Relaxed structures: F-43m InAs(111)A on R-3 ZnGeO3(0001)

4 cells of InAs(111)A on 3 of ZnGeO3(0001), with [1-10] along [10-10]; the film is strained by −0.1% and −0.1% in the plane and +0.1% along its normal. The learned potential PET-MAD placed the film on the substrate, for up to three pairs of terminations. DFT then relaxed up to 6 Å on each side of the interface, with the rest of the substrate held and the rest of the film rigid, and the same atoms of each slab alone.

The interface (28 As, 24 Ge, 28 In, 72 O and 24 Zn atoms), relaxed in r2SCAN+rVV10:
176
Lattice="0 8.6005 0 -7.4482 -4.3002 0 0 0 56" pbc="T T F"
Zn -4.964 -0.001 7.266
Zn -7.447 4.299 7.266
Zn -2.481 4.299 7.266
O -5.872 -1.62 7.546
O -3.107 0.025 7.543
O -5.917 1.595 7.542
O -0.952 1.595 7.542
O -3.389 2.681 7.546
O -5.59 4.325 7.543
O -0.625 4.325 7.543
O -3.434 5.895 7.542
O -0.906 6.981 7.546
Ge -2.483 -1.434 8.502
Ge -4.966 2.866 8.502
Ge -0.001 2.866 8.502
Ge -4.966 -2.868 8.66
Ge -2.483 1.432 8.66
Ge 0 5.733 8.66
O -6.582 -2.705 9.652
O -4.015 -1.551 9.654
O -6.782 -0.047 9.654
O -1.817 -0.047 9.654
O -4.099 1.595 9.652
O -6.498 2.75 9.654
O -1.532 2.75 9.654
O -4.3 4.253 9.654
O -1.616 5.896 9.652
Zn -4.965 -0.001 10.474
Zn -2.482 4.299 10.474
Zn 0.001 8.599 10.474
Zn -2.483 -1.433 11.368
Zn -4.965 2.867 11.368
Zn 0 2.867 11.368
O -5.615 -1.367 12.156
O -3.457 0.121 12.156
O -5.824 1.246 12.156
O -0.859 1.246 12.156
O -3.132 2.933 12.156
O -5.94 4.421 12.156
O -0.974 4.421 12.156
O -3.342 5.546 12.156
O -0.65 7.234 12.156
Ge -4.965 -2.867 13.064
Ge -2.483 1.433 13.064
Ge 0 5.734 13.064
Ge -4.965 0 13.361
Ge 0 0 13.361
Ge -2.483 4.3 13.361
O -6.474 -2.988 14.27
O -4.316 -1.5 14.27
O -6.589 0.187 14.27
O -1.624 0.187 14.27
O -3.991 1.313 14.27
O -6.798 2.8 14.27
O -1.833 2.8 14.27
O -4.107 4.487 14.27
O -1.509 5.613 14.27
Zn -2.483 -1.433 15.047
Zn -4.965 2.867 15.047
Zn 0 2.867 15.047
Zn -4.965 -2.867 15.974
Zn -2.483 1.433 15.974
Zn 0 5.734 15.974
O -5.94 -1.313 16.752
O -3.342 -0.187 16.752
O -5.615 1.5 16.752
O -0.65 1.5 16.752
O -3.457 2.988 16.752
O -5.824 4.113 16.752
O -0.859 4.113 16.752
O -3.132 5.8 16.752
O -0.974 7.288 16.752
Ge -4.965 0 17.66
Ge 0 0 17.66
Ge -2.483 4.3 17.66
Ge -2.483 -1.433 17.957
Ge -4.965 2.867 17.957
Ge 0 2.867 17.957
O -6.798 -2.933 18.866
O -4.107 -1.246 18.866
O -6.474 -0.121 18.866
O -1.509 -0.121 18.866
O -4.316 1.367 18.866
O -6.589 3.054 18.866
O -1.624 3.054 18.866
O -3.991 4.179 18.866
O -1.833 5.667 18.866
Zn -4.952 -2.856 19.626
Zn -7.446 1.417 19.625
Zn -2.497 1.442 19.624
Zn 0 0.003 20.505
Zn -4.967 0.007 20.615
Zn -2.485 4.307 20.621
O -3.36 2.661 21.281
O -0.622 4.377 21.28
O -3.472 5.886 21.287
O -5.857 -1.62 21.384
O -3.114 0.049 21.387
O -0.911 1.518 21.422
O -5.929 1.593 21.388
O -5.685 4.34 21.432
O -0.856 7.065 21.435
Ge -4.921 2.873 22.35
Ge -0.022 2.914 22.342
Ge -2.509 7.138 22.352
Ge -2.488 1.48 22.504
Ge -4.932 5.727 22.513
Ge -0.031 5.718 22.511
O -4.024 -1.575 23.446
O -6.812 -0.02 23.442
O -4.064 1.618 23.442
O -1.578 2.816 23.375
O -4.23 4.271 23.388
O -1.642 5.839 23.385
O -6.512 -2.646 23.574
O -1.896 0.006 23.576
Zn -0.002 0.008 23.622
O -6.497 2.671 23.578
Zn -4.968 0.013 24.014
Zn -2.481 4.307 24.444
In -6.35 -2.23 25.935
In -2.317 0.011 25.943
In -6.288 2.361 25.953
As -1.447 2.457 26.357
As -4.693 4.395 26.37
As -1.398 6.198 26.366
As -4.978 0.052 26.473
In -1.281 2.23 28.989
In -5.007 4.395 28.992
In -1.255 6.517 28.987
In -4.982 0.074 29.21
As -3.725 -2.099 29.939
As -0.039 0.08 29.91
As -3.747 2.267 29.935
As -0.048 4.368 29.938
In -3.74 -2.048 32.566
In -0.016 0.102 32.566
In -3.74 2.252 32.566
In -0.016 4.402 32.566
As -6.223 -2.048 33.446
As -2.499 0.102 33.446
As -6.223 2.252 33.446
As -2.499 4.402 33.446
In -6.223 -2.048 36.084
In -2.499 0.102 36.084
In -6.223 2.252 36.084
In -2.499 4.402 36.084
As -4.982 0.102 36.964
As -1.258 2.252 36.964
As -4.982 4.402 36.964
As -1.258 6.552 36.964
In -4.982 0.102 39.602
In -1.258 2.252 39.602
In -4.982 4.402 39.602
In -1.258 6.552 39.602
As -3.74 -2.048 40.482
As -0.016 0.102 40.482
As -3.74 2.252 40.482
As -0.016 4.402 40.482
In -3.74 -2.048 43.12
In -0.016 0.102 43.12
In -3.74 2.252 43.12
In -0.016 4.402 43.12
As -6.221 -2.046 43.923
As -2.502 0.1 43.92
As -6.222 2.248 43.919
As -2.499 4.4 44.177
In -6.129 -1.882 46.524
In -2.694 0.095 46.521
In -6.141 2.079 46.521
In -2.508 4.398 46.936
As -1.196 2.137 47.465
As -5.118 4.393 47.464
As -1.201 6.659 47.481
As -4.982 0.101 47.766
In -0.018 0.102 48.779

The strained slab of F-43m InAs(111)A alone (28 As and 28 In atoms), relaxed in r2SCAN+rVV10:
56
Lattice="0 8.6005 0 -7.4482 -4.3002 0 0 0 35.84" pbc="T T F"
In -6.31 -2.197 6.676
In -2.285 0.101 6.672
In -6.333 2.437 6.673
As -1.407 2.552 6.734
As -4.651 4.423 6.737
As -1.442 6.237 6.729
As -4.97 0.124 6.78
In -1.265 2.277 9.402
In -4.97 4.415 9.404
In -1.271 6.541 9.398
In -4.98 0.117 9.469
As -3.742 -2.042 10.338
As -0.023 0.107 10.314
As -3.737 2.272 10.337
As -0.022 4.411 10.338
In -3.749 -2.033 12.964
In -0.025 0.117 12.964
In -3.749 2.268 12.964
In -0.025 4.418 12.964
As -6.232 -2.033 13.844
As -2.508 0.117 13.844
As -6.232 2.268 13.844
As -2.508 4.418 13.844
In -6.232 -2.033 16.482
In -2.508 0.117 16.482
In -6.232 2.268 16.482
In -2.508 4.418 16.482
As -4.99 0.117 17.362
As -1.266 2.267 17.362
As -4.99 4.418 17.362
As -1.266 6.568 17.362
In -4.99 0.117 20
In -1.266 2.267 20
In -4.99 4.418 20
In -1.266 6.568 20
As -3.749 -2.033 20.88
As -0.025 0.117 20.88
As -3.749 2.268 20.88
As -0.025 4.418 20.88
In -3.749 -2.033 23.518
In -0.025 0.117 23.518
In -3.749 2.268 23.518
In -0.025 4.418 23.518
As -6.229 -2.03 24.321
As -2.511 0.116 24.318
As -6.231 2.263 24.317
As -2.508 4.416 24.575
In -6.138 -1.867 26.922
In -2.703 0.11 26.919
In -6.149 2.094 26.919
In -2.516 4.413 27.334
As -1.205 2.153 27.863
As -5.127 4.408 27.862
As -1.21 6.674 27.879
As -4.99 0.117 28.164
In -0.027 0.118 29.177

The interface (28 As, 24 Ge, 28 In, 72 O and 24 Zn atoms), relaxed in r2SCAN+rVV10:
176
Lattice="0 8.6005 0 -7.4482 -4.3002 0 0 0 57.6" pbc="T T F"
Zn -4.964 -0.001 7.213
Zn -7.447 4.299 7.213
Zn -2.481 4.299 7.213
O -5.872 -1.62 7.492
O -3.107 0.025 7.489
O -5.917 1.595 7.489
O -0.952 1.595 7.489
O -3.389 2.681 7.492
O -5.59 4.325 7.489
O -0.625 4.325 7.489
O -3.434 5.895 7.489
O -0.906 6.981 7.492
Ge -2.483 -1.434 8.449
Ge -4.966 2.866 8.449
Ge -0.001 2.866 8.449
Ge -4.966 -2.868 8.606
Ge -2.483 1.432 8.606
Ge 0 5.733 8.606
O -6.582 -2.705 9.599
O -4.015 -1.551 9.6
O -6.782 -0.047 9.6
O -1.817 -0.047 9.6
O -4.099 1.595 9.599
O -6.498 2.75 9.6
O -1.532 2.75 9.6
O -4.3 4.253 9.6
O -1.616 5.896 9.599
Zn -4.965 -0.001 10.42
Zn -2.482 4.299 10.42
Zn 0.001 8.599 10.42
Zn -2.483 -1.433 11.315
Zn -4.965 2.867 11.315
Zn 0 2.867 11.315
O -5.615 -1.367 12.102
O -3.457 0.121 12.102
O -5.824 1.246 12.102
O -0.859 1.246 12.102
O -3.132 2.933 12.102
O -5.94 4.421 12.102
O -0.974 4.421 12.102
O -3.342 5.546 12.102
O -0.65 7.234 12.102
Ge -4.965 -2.867 13.011
Ge -2.483 1.433 13.011
Ge 0 5.734 13.011
Ge -4.965 0 13.308
Ge 0 0 13.308
Ge -2.483 4.3 13.308
O -6.474 -2.988 14.216
O -4.316 -1.5 14.216
O -6.589 0.187 14.216
O -1.624 0.187 14.216
O -3.991 1.313 14.216
O -6.798 2.8 14.216
O -1.833 2.8 14.216
O -4.107 4.487 14.216
O -1.509 5.613 14.216
Zn -2.483 -1.433 14.993
Zn -4.965 2.867 14.993
Zn 0 2.867 14.993
Zn -4.965 -2.867 15.921
Zn -2.483 1.433 15.921
Zn 0 5.734 15.921
O -5.94 -1.313 16.698
O -3.342 -0.187 16.698
O -5.615 1.5 16.698
O -0.65 1.5 16.698
O -3.457 2.988 16.698
O -5.824 4.113 16.698
O -0.859 4.113 16.698
O -3.132 5.8 16.698
O -0.974 7.288 16.698
Ge -4.965 0 17.606
Ge 0 0 17.606
Ge -2.483 4.3 17.606
Ge -2.483 -1.433 17.903
Ge -4.965 2.867 17.903
Ge 0 2.867 17.903
O -6.798 -2.933 18.812
O -4.107 -1.246 18.812
O -6.474 -0.121 18.812
O -1.509 -0.121 18.812
O -4.316 1.367 18.812
O -6.589 3.054 18.812
O -1.624 3.054 18.812
O -3.991 4.179 18.812
O -1.833 5.667 18.812
Zn -4.965 -2.861 19.586
Zn -7.443 1.431 19.587
Zn -2.488 1.43 19.588
Zn -4.966 -0.001 20.539
Zn -0.001 0.001 20.491
Zn -2.483 4.3 20.485
O -5.843 -1.621 21.293
O -3.126 0.048 21.293
O -5.929 1.569 21.296
O -0.941 1.553 21.331
O -3.348 2.707 21.312
O -5.636 4.345 21.329
O -0.671 4.346 21.311
O -3.429 5.846 21.307
O -0.872 7.01 21.327
Ge -7.438 -1.427 22.31
Ge -2.49 -1.43 22.308
Ge -4.967 2.86 22.308
Ge -4.962 -2.859 22.462
Ge -7.444 1.429 22.462
Ge -2.49 1.429 22.462
O -6.535 -2.677 23.436
O -4.02 -1.577 23.391
O -6.803 -0.025 23.391
O -1.864 -0.025 23.438
O -4.072 1.608 23.387
O -6.497 2.695 23.438
O -1.532 2.699 23.432
O -4.343 4.277 23.435
O -1.572 5.925 23.437
Zn -2.482 4.3 23.619
Zn 0 8.599 23.618
Zn -4.965 0.001 23.952
As -4.942 0.008 26.362
In -6.076 -1.957 27.865
In -2.668 -0.014 27.868
In -6.093 1.966 27.869
As -7.423 4.307 28.498
In -2.481 4.264 28.85
As -3.718 -2.134 29.096
As -7.404 -0.004 29.099
As -3.741 2.081 29.122
In -7.432 4.288 31.401
In -7.439 -0.012 31.708
In -3.704 2.145 31.723
In -3.704 6.432 31.706
As -4.949 -0.012 32.527
As -1.225 2.138 32.527
As -4.949 4.288 32.527
As -1.225 6.438 32.527
In -4.949 -0.012 35.165
In -1.225 2.138 35.165
In -4.949 4.288 35.165
In -1.225 6.438 35.165
As -6.19 -2.162 36.045
As -2.466 -0.012 36.045
As -6.19 2.138 36.045
As -2.466 4.288 36.045
In -6.19 -2.162 38.683
In -2.466 -0.012 38.683
In -6.19 2.138 38.683
In -2.466 4.288 38.683
As -7.432 -0.012 39.563
As -3.708 2.138 39.563
As -7.432 4.288 39.563
As -3.708 6.438 39.563
In -7.432 -0.012 42.202
In -3.708 2.138 42.202
In -7.432 4.288 42.202
In -3.708 6.438 42.202
As -4.949 -0.012 43.081
As -1.225 2.138 43.081
As -4.949 4.288 43.081
As -1.225 6.438 43.081
In -4.934 -0.029 45.72
In -1.236 2.111 45.72
In -4.951 4.272 45.71
In -1.233 6.436 45.719
As -6.203 -2.158 46.608
As -2.466 -0.028 46.572
As -6.202 2.102 46.606
As -2.445 4.275 46.608
In -5.96 -2.592 49.196
In -2.471 -0.024 49.204
In -5.949 2.537 49.194
In -2.936 4.27 49.2
As -3.674 -2.118 50.362
As -3.677 2.064 50.375
As -0.055 8.566 50.364

The strained slab of F-43m InAs(111)A alone (28 As and 28 In atoms), relaxed in r2SCAN+rVV10:
56
Lattice="0 8.6005 0 -7.4482 -4.3002 0 0 0 38.4" pbc="T T F"
As -4.939 0.004 7.063
In -6.046 -1.917 8.734
In -2.717 -0.011 8.736
In -6.064 1.923 8.735
As -7.422 4.304 9.352
In -2.473 4.269 9.772
As -3.714 -2.131 9.989
As -7.396 -0.004 9.991
As -3.737 2.086 10.011
In -7.425 4.29 12.249
In -7.433 -0.009 12.597
In -3.696 2.149 12.61
In -3.696 6.433 12.595
As -4.942 -0.01 13.399
As -1.218 2.14 13.399
As -4.942 4.29 13.399
As -1.218 6.441 13.399
In -4.942 -0.01 16.038
In -1.218 2.14 16.038
In -4.942 4.29 16.038
In -1.218 6.441 16.038
As -6.183 -2.16 16.917
As -2.459 -0.01 16.917
As -6.183 2.14 16.917
As -2.459 4.29 16.917
In -6.183 -2.16 19.556
In -2.459 -0.01 19.556
In -6.183 2.14 19.556
In -2.459 4.29 19.556
As -7.424 -0.01 20.435
As -3.7 2.14 20.435
As -7.424 4.29 20.435
As -3.7 6.44 20.435
In -7.424 -0.01 23.074
In -3.7 2.14 23.074
In -7.424 4.29 23.074
In -3.7 6.44 23.074
As -4.942 -0.01 23.954
As -1.218 2.14 23.954
As -4.942 4.29 23.954
As -1.218 6.441 23.954
In -4.926 -0.026 26.592
In -1.228 2.113 26.593
In -4.944 4.274 26.582
In -1.226 6.438 26.592
As -2.458 -0.026 27.444
As -6.196 -2.156 27.481
As -6.195 2.104 27.479
As -2.438 4.277 27.481
In -5.953 -2.589 30.068
In -2.463 -0.022 30.076
In -5.942 2.539 30.066
In -2.928 4.272 30.072
As -3.667 -2.115 31.235
As -3.67 2.066 31.247
As -0.047 8.569 31.236
